Relaxed structures: P3121 IrGe4(10-11) on Fm-3m ThN(111)

1 cell of IrGe4(10-11) on 5 of ThN(111), with [1-210] along [1-21]; the film is strained by +1.8% and −3.5% in the plane and +0.5% along its normal. The learned potential PET-MAD placed the film on the substrate, for up to three pairs of terminations. DFT then relaxed up to 6 Å on each side of the interface, with the rest of the substrate held and the rest of the film rigid, and the same atoms of each slab alone.

The interface (36 Ge, 9 Ir, 20 N and 20 Th atoms), relaxed in r2SCAN+rVV10:
85
Lattice="0 6.3202 0 -9.1225 -3.1601 0 0 0 38.4" pbc="T T F"
N -7.303 -2.106 7.171
N -5.479 1.055 7.171
N -1.83 1.055 7.171
N -3.655 4.215 7.171
N -0.005 4.215 7.171
Th -7.301 0.002 7.936
Th -3.652 0.002 7.936
Th -0.003 0.002 7.936
Th -5.476 3.162 7.936
Th -1.827 3.162 7.936
N -5.474 -1.052 9.804
N -7.298 2.108 9.804
N -3.65 2.108 9.804
N -0.001 2.108 9.804
N -1.825 5.268 9.804
Th -7.3 -2.106 11.053
Th -5.476 1.054 11.053
Th -1.827 1.054 11.053
Th -3.651 4.214 11.053
Th -0.002 4.214 11.053
N -7.308 -0.005 12.478
N -3.64 -0.004 12.504
N -0.014 0.007 12.517
N -5.48 3.154 12.485
N -1.831 3.169 12.502
Th -5.458 -1.052 14.02
Th -7.331 2.106 14.035
Th -3.64 2.108 14.04
Th -0.021 2.102 14.072
Th -1.828 5.263 14.082
N -5.401 1.049 15.449
N -7.401 -2.127 15.508
N -1.799 1.04 15.575
N -3.642 4.23 15.573
N -0.039 4.231 15.61
Th -7.227 -0.011 16.829
Th -5.519 3.138 16.838
Th -3.623 0.051 17.055
Th -1.887 3.156 17.062
Th -0.089 6.244 17.159
Ge -8.887 -0.87 19.016
Ge -5.575 0.619 19.257
Ge -3.885 2.369 19.27
Ge -7.066 3.522 19.323
Ge -2.475 5.255 19.621
Ir -1.785 1.317 19.83
Ir -7.863 1.233 19.943
Ir -4.902 4.592 19.911
Ge -1.065 3.628 20.838
Ge -0.035 0.008 20.957
Ge -7.093 -0.927 21.106
Ge -4.614 -0.343 22.026
Ge -2.816 1.519 22.08
Ge -4.686 3.205 22.084
Ge -6.704 1.679 22.159
Ge -2.429 5.349 23.291
Ge -8.608 -2.695 23.42
Ge -0.629 3.356 23.364
Ge -6.897 -0.834 23.73
Ir -4.659 4.588 24.268
Ir -1.685 1.257 24.35
Ir -7.812 1.421 24.423
Ge -5.542 2.315 24.931
Ge -3.868 0.452 25.314
Ge -2.729 3.378 25.302
Ge -0.917 5.323 25.445
Ge -5.736 -1.513 26.553
Ge -7.713 0.038 26.591
Ge -0.541 1.562 26.566
Ge -7.71 2.877 26.588
Ge -5.303 2.203 27.684
Ge -3.58 0.219 27.83
Ge -2.421 3.588 27.879
Ge -0.736 5.381 28.475
Ir -7.526 1.453 28.731
Ir -4.628 4.404 28.742
Ir -1.629 1.376 28.773
Ge -8.577 -0.755 29.389
Ge -6.883 3.729 29.546
Ge -5.447 0.421 29.802
Ge -3.666 2.45 30.12
Ge -1.724 -0.272 30.818
Ge -8.709 1.364 31.176
Ge -4.071 -1.321 31.27
Ge -1.36 2.236 31.296

The strained slab of P3121 IrGe4(10-11) alone (36 Ge and 9 Ir atoms), relaxed in r2SCAN+rVV10:
45
Lattice="0 6.3202 0 -9.1225 -3.1601 0 0 0 25.6" pbc="T T F"
Ge -8.811 -0.881 6.605
Ge -6.973 3.404 6.792
Ge -5.579 0.51 6.892
Ge -3.853 2.465 7.077
Ge -2.65 -0.844 7.717
Ir -7.805 1.212 7.684
Ir -1.78 1.427 7.689
Ir -4.932 4.574 7.719
Ge -0.99 3.677 8.521
Ge -8.994 -3.026 8.591
Ge -7.157 -1.034 8.727
Ge -4.721 -0.338 9.822
Ge -4.765 3.178 9.838
Ge -2.847 1.539 9.872
Ge -6.75 1.642 9.883
Ge -2.423 5.319 10.938
Ge -8.622 -2.739 11.105
Ge -0.61 3.332 11.057
Ge -6.931 -0.879 11.43
Ir -4.653 4.559 11.992
Ir -1.68 1.227 12.074
Ir -7.807 1.392 12.147
Ge -5.536 2.286 12.655
Ge -3.863 0.423 13.038
Ge -2.724 3.348 13.025
Ge -0.911 5.294 13.169
Ge -5.731 -1.542 14.277
Ge -7.708 0.009 14.315
Ge -0.535 1.533 14.29
Ge -7.705 2.848 14.312
Ge -5.298 2.173 15.408
Ge -3.574 0.189 15.554
Ge -2.416 3.559 15.603
Ge -0.731 5.352 16.199
Ir -1.624 1.347 16.497
Ir -7.52 1.423 16.455
Ir -4.622 4.374 16.466
Ge -8.571 -0.784 17.112
Ge -6.877 3.699 17.27
Ge -5.441 0.391 17.526
Ge -3.661 2.421 17.843
Ge -1.719 -0.302 18.541
Ge -8.704 1.334 18.899
Ge -4.066 -1.351 18.994
Ge -1.355 2.206 19.02

The interface (36 Ge, 9 Ir, 20 N and 20 Th atoms), relaxed in r2SCAN+rVV10:
85
Lattice="0 6.3202 0 -9.1225 -3.1601 0 0 0 38.4" pbc="T T F"
N -7.303 -2.106 7.262
N -5.479 1.055 7.262
N -1.83 1.055 7.262
N -3.655 4.215 7.262
N -0.005 4.215 7.262
Th -7.301 0.002 8.027
Th -3.652 0.002 8.027
Th -0.003 0.002 8.027
Th -5.476 3.162 8.027
Th -1.827 3.162 8.027
N -5.474 -1.052 9.895
N -7.298 2.108 9.895
N -3.65 2.108 9.895
N -0.001 2.108 9.895
N -1.825 5.268 9.895
Th -7.3 -2.106 11.144
Th -5.476 1.054 11.144
Th -1.827 1.054 11.144
Th -3.651 4.214 11.144
Th -0.002 4.214 11.144
N -7.316 0.001 12.58
N -3.64 0.008 12.589
N -5.48 3.164 12.594
N -1.813 3.157 12.589
N -0.007 6.317 12.596
Th -5.46 -1.038 14.126
Th -7.295 2.109 14.124
Th -3.653 2.113 14.14
Th -0.005 2.094 14.165
Th -1.826 5.252 14.165
N -7.339 -2.153 15.607
N -1.779 1.036 15.611
N -5.442 1.096 15.649
N -0.046 4.213 15.64
N -3.611 4.229 15.669
Th -7.282 0.005 16.975
Th -5.489 3.244 17.041
Th -3.554 0.017 17.114
Th -1.932 3.073 17.122
Th -0.027 6.219 17.136
Ge -7.637 -1.797 19.346
Ge -5.552 -0.465 19.308
Ge -9.102 0.505 19.265
Ge -6.944 1.953 19.386
Ge -4.207 2.103 19.457
Ge -2.978 4.595 19.823
Ge -1.829 1.036 19.981
Ge -0.39 5.598 20.996
Ir -4.163 0.171 21.193
Ir -1.243 3.236 21.318
Ir -7.276 3.31 21.445
Ge -8.064 -0.699 22.014
Ge -3.515 2.476 22.089
Ge -6.309 1.119 22.196
Ge -5.176 4.357 22.238
Ge -3.22 -0.138 23.497
Ge -1.265 1.822 23.488
Ge -1.24 4.626 23.522
Ge -8.392 3.052 23.61
Ge -7.979 -0.672 24.65
Ge -6.148 1.328 24.795
Ge -5.024 4.244 24.788
Ge -3.337 2.385 25.149
Ir -1.064 3.263 25.669
Ir -4.218 0.11 25.824
Ir -7.214 3.434 25.751
Ge -1.953 5.529 26.378
Ge -0.268 1.079 26.723
Ge -8.248 1.304 26.73
Ge -6.434 -0.658 26.884
Ge -2.157 3.047 27.941
Ge -6.048 3.135 27.947
Ge -4.152 -1.372 27.972
Ge -4.134 1.503 27.961
Ge -1.696 5.685 29.055
Ge -9.012 -1.785 29.228
Ge -7.882 0.964 29.304
Ge -6.228 -0.84 30.038
Ir -3.945 0.076 30.014
Ir -7.132 3.218 30.11
Ir -1.083 3.465 30.099
Ge -5.027 2.2 30.708
Ge -3.342 4.138 30.847
Ge -1.921 1.24 30.985
Ge -0.063 5.543 31.243

The strained slab of P3121 IrGe4(10-11) alone (36 Ge and 9 Ir atoms), relaxed in r2SCAN+rVV10:
45
Lattice="0 6.3202 0 -9.1225 -3.1601 0 0 0 25.6" pbc="T T F"
Ge -4.704 -0.312 6.537
Ge -7.45 2.528 6.556
Ge -0.071 3.222 6.773
Ge -7.014 -1.33 7.083
Ge -5.178 2.233 7.764
Ge -3.409 4.253 8.085
Ge -1.928 0.945 8.307
Ge -0.232 5.434 8.447
Ir -4.181 0.261 9.097
Ir -1.27 3.226 9.107
Ir -7.177 3.277 9.099
Ge -8.068 -0.718 9.416
Ge -6.386 1.063 10.035
Ge -5.247 4.473 10.059
Ge -3.498 2.478 10.154
Ge -3.068 -0.163 11.319
Ge -1.112 1.78 11.265
Ge -8.272 3.067 11.301
Ge -1.092 4.605 11.281
Ge -7.908 -0.703 12.428
Ge -6.077 1.298 12.573
Ge -4.952 4.214 12.565
Ge -3.266 2.354 12.927
Ir -0.993 3.232 13.446
Ir -7.143 3.404 13.528
Ir -4.147 0.079 13.601
Ge -1.882 5.498 14.155
Ge -0.197 1.049 14.5
Ge -8.177 1.273 14.507
Ge -6.363 -0.689 14.661
Ge -4.081 -1.403 15.749
Ge -4.063 1.472 15.739
Ge -2.086 3.016 15.718
Ge -5.977 3.105 15.725
Ge -1.625 5.654 16.833
Ge -8.941 -1.816 17.006
Ge -7.811 0.933 17.081
Ge -6.157 -0.871 17.816
Ir -3.874 0.045 17.791
Ir -7.061 3.187 17.887
Ir -1.012 3.434 17.876
Ge -4.956 2.17 18.485
Ge -3.271 4.108 18.624
Ge -1.85 1.21 18.762
Ge -9.114 2.352 19.02
